Relaxed structures: K(110) on HfC(001) (rock salt structure)

The metal film is strained to fit the substrate, and the learned potential PET-MAD placed it. DFT then relaxed the substrate's upper half and the film's two nearest planes, with the rest of the film rigid.

The strained film alone (28 K atoms), relaxed in r2SCAN+rVV10:
28
Lattice="3.2741 3.2741 0 -22.9185 19.6444 0 0 0 32.3429" pbc="T T F"
K 0.551 2.69 15.481
K -7.01 6.723 15.472
K -9.894 10.082 15.463
K -16.289 16.133 15.471
K -19.233 19.42 15.473
K -3.72 3.905 15.578
K -13.128 13.068 15.556
K -4.142 6.924 19.195
K -9.74 13.345 19.178
K -13.361 16.056 19.176
K -22.335 19.245 19.179
K -0.338 4.676 19.374
K -8.539 8.506 19.383
K -17.98 17.478 19.392
K 0.221 2.233 23.093
K -3.988 4.104 23.093
K -4.924 9.249 23.093
K -9.133 11.12 23.093
K -13.343 12.991 23.093
K -14.278 18.136 23.093
K -18.488 20.007 23.093
K -0.246 4.806 26.842
K -4.456 6.677 26.842
K -8.666 8.548 26.842
K -9.601 13.692 26.842
K -13.811 15.563 26.842
K -18.02 17.434 26.842
K -22.23 19.305 26.842

The substrate's slab alone (52 C and 52 Hf atoms), relaxed in r2SCAN+rVV10:
104
Lattice="3.2741 3.2741 0 -22.9185 19.6444 0 0 0 32.3429" pbc="T T F"
C -1.637 1.637 5.5
C 1.637 1.637 5.5
C -4.911 4.911 5.5
C -1.637 4.911 5.5
C -8.185 8.185 5.5
C -4.911 8.185 5.5
C -11.459 11.459 5.5
C -8.185 11.459 5.5
C -14.733 14.733 5.5
C -11.459 14.733 5.5
C -18.008 18.007 5.5
C -14.733 18.007 5.5
C -18.008 21.281 5.5
Hf 0 0 5.581
Hf -3.274 3.274 5.581
Hf 0 3.274 5.581
Hf -6.548 6.548 5.581
Hf -3.274 6.548 5.581
Hf -9.822 9.822 5.581
Hf -6.548 9.822 5.581
Hf -13.096 13.096 5.581
Hf -9.822 13.097 5.581
Hf -16.37 16.37 5.581
Hf -13.096 16.37 5.581
Hf -19.644 19.645 5.581
Hf -16.37 19.645 5.581
C 0 0 7.819
Hf -1.637 1.637 7.819
Hf 1.637 1.637 7.819
C -3.274 3.274 7.819
C 0 3.274 7.819
Hf -4.911 4.911 7.819
Hf -1.637 4.911 7.819
C -6.548 6.548 7.819
C -3.274 6.548 7.819
Hf -8.185 8.185 7.819
Hf -4.911 8.185 7.819
C -9.822 9.822 7.819
C -6.548 9.822 7.819
Hf -11.459 11.459 7.819
Hf -8.185 11.459 7.819
C -13.096 13.096 7.819
C -9.822 13.096 7.819
Hf -14.733 14.733 7.819
Hf -11.459 14.733 7.819
C -16.37 16.37 7.819
C -13.096 16.37 7.819
Hf -18.007 18.007 7.819
Hf -14.733 18.007 7.819
C -19.644 19.644 7.819
C -16.37 19.644 7.819
Hf -18.007 21.281 7.819
Hf 0 0 10.105
C -1.637 1.637 10.13
C 1.637 1.637 10.13
Hf -3.274 3.274 10.105
Hf 0 3.274 10.105
C -4.911 4.911 10.13
C -1.637 4.911 10.13
Hf -6.548 6.548 10.105
Hf -3.274 6.548 10.105
C -8.185 8.185 10.13
C -4.911 8.185 10.13
Hf -9.822 9.822 10.105
Hf -6.548 9.822 10.105
C -11.459 11.459 10.13
C -8.185 11.459 10.13
Hf -13.096 13.096 10.105
Hf -9.822 13.096 10.105
C -14.733 14.733 10.13
C -11.459 14.733 10.13
Hf -16.37 16.37 10.105
Hf -13.096 16.37 10.105
C -18.007 18.007 10.13
C -14.733 18.007 10.13
Hf -19.645 19.644 10.105
Hf -16.37 19.644 10.105
C -18.007 21.281 10.13
C 0 0 12.431
Hf -1.637 1.637 12.355
Hf 1.637 1.637 12.355
C -3.274 3.274 12.431
C 0 3.274 12.431
Hf -4.911 4.911 12.355
Hf -1.637 4.911 12.355
C -6.548 6.548 12.431
C -3.274 6.548 12.431
Hf -8.185 8.185 12.355
Hf -4.911 8.185 12.355
C -9.822 9.822 12.431
C -6.548 9.822 12.431
Hf -11.459 11.459 12.355
Hf -8.185 11.459 12.355
C -13.097 13.096 12.431
C -9.822 13.096 12.431
Hf -14.733 14.733 12.355
Hf -11.459 14.733 12.355
C -16.371 16.37 12.431
C -13.097 16.37 12.431
Hf -18.007 18.007 12.355
Hf -14.733 18.007 12.355
C -19.645 19.644 12.431
C -16.371 19.644 12.431
Hf -18.007 21.281 12.355

The strained film alone (28 K atoms), relaxed in r2SCAN+rVV10:
28
Lattice="3.2741 3.2741 0 -22.9185 19.6444 0 0 0 32.3429" pbc="T T F"
K 0.24 2 14.667
K -3.969 3.871 14.667
K -4.905 9.016 14.667
K -9.114 10.886 14.667
K -13.324 12.757 14.667
K -14.259 17.902 14.667
K -18.469 19.773 14.667
K -0.228 4.578 18.519
K -4.438 6.449 18.519
K -8.647 8.32 18.519
K -9.583 13.465 18.519
K -13.792 15.336 18.519
K -18.002 17.207 18.519
K -22.211 19.078 18.519
K 0.239 2.004 22.215
K -3.971 3.874 22.215
K -4.906 9.019 22.215
K -9.116 10.89 22.215
K -13.325 12.761 22.215
K -14.261 17.906 22.215
K -18.47 19.777 22.215
K -0.229 4.576 25.964
K -4.438 6.447 25.964
K -8.648 8.318 25.964
K -9.583 13.463 25.964
K -13.793 15.334 25.964
K -18.002 17.205 25.964
K -22.212 19.076 25.964
